Relaxed structures: P-3m1 Mg3Sb2(0001) on R-3c Al2O3(0001)

1 cell of Mg3Sb2(0001) on 1 of Al2O3(0001), with [1-210] along [1-210]; the film is strained by +4.2% and +4.2% in the plane and −2.5% along its normal. The learned potential PET-MAD placed the film on the substrate, for up to three pairs of terminations. DFT then relaxed up to 6 Å on each side of the interface, with the rest of the substrate held and the rest of the film rigid, and the same atoms of each slab alone.

The interface (16 Al, 12 Mg, 24 O and 8 Sb atoms), relaxed in r2SCAN+rVV10:
60
Lattice="4.7491 0 0 -2.3745 4.1128 0 0 0 57.6" pbc="T T F"
Al 0.001 2.742 7.262
O 3.249 0.062 7.454
O 0.804 1.268 7.455
O 3.071 2.781 7.454
Al 2.375 1.37 8.337
Al 0 0 8.6
O 1.637 0.089 9.601
O 3.853 1.371 9.602
O 1.634 2.649 9.601
Al 0 2.741 10.476
Al 2.374 1.371 10.933
O 0.727 1.482 11.778
O -1.454 2.742 11.778
O 0.727 4.001 11.778
Al 0 0 12.616
Al 0 2.742 13.099
O 1.454 0 13.937
O -0.727 1.26 13.937
O 1.647 2.853 13.937
Al 2.374 1.371 14.775
Al 0 0 15.258
O 3.102 0.111 16.096
O 0.92 1.371 16.096
O 3.102 2.631 16.096
Al 0 2.742 16.934
Al 2.374 1.371 17.416
O -0.727 1.482 18.254
O 1.454 2.742 18.254
O -0.727 4.001 18.254
Al 0 0 19.095
Al -0.001 2.742 19.574
O 3.284 0.002 20.423
O 0.732 1.268 20.423
O 3.104 2.844 20.422
Al 2.373 1.371 21.333
Al 4.747 0 21.712
O 1.601 0.119 22.582
O 3.844 1.329 22.585
O 1.674 2.666 22.584
Al -0.002 2.743 23.144
Mg 2.374 1.372 24.241
Sb 0 2.755 25.723
Mg 0.006 0.001 27.223
Sb 2.402 1.343 28.856
Mg 0.024 2.717 29.792
Mg 2.398 1.345 31.751
Sb 0.022 2.716 32.684
Mg -2.35 4.088 34.286
Sb 2.399 1.346 35.885
Mg 0.024 2.717 36.818
Mg 2.398 1.345 38.777
Sb 0.022 2.716 39.711
Mg -2.35 4.088 41.312
Sb 2.399 1.346 42.911
Mg 0.024 2.717 43.845
Mg 2.398 1.345 45.804
Sb 0.024 2.717 46.74
Mg -2.347 4.094 48.255
Sb 2.388 1.349 49.966
Mg 0.014 2.719 50.435

The strained slab of P-3m1 Mg3Sb2(0001) alone (12 Mg and 8 Sb atoms), relaxed in r2SCAN+rVV10:
20
Lattice="4.7491 0 0 -2.3745 4.1128 0 0 0 38.4" pbc="T T F"
Mg 2.289 1.406 6.421
Sb -0.092 2.783 6.886
Mg 2.338 4.107 8.66
Sb 2.349 1.359 10.256
Mg -0.031 2.733 11.189
Mg 2.343 1.362 13.148
Sb -0.033 2.733 14.081
Mg 2.343 4.104 15.683
Sb 2.344 1.362 17.282
Mg -0.031 2.733 18.216
Mg 2.343 1.362 20.174
Sb -0.033 2.733 21.108
Mg 2.343 4.104 22.709
Sb 2.344 1.362 24.308
Mg -0.031 2.733 25.242
Mg 2.343 1.362 27.201
Sb -0.031 2.733 28.137
Mg 2.347 4.111 29.652
Sb 2.333 1.365 31.363
Mg -0.041 2.736 31.832
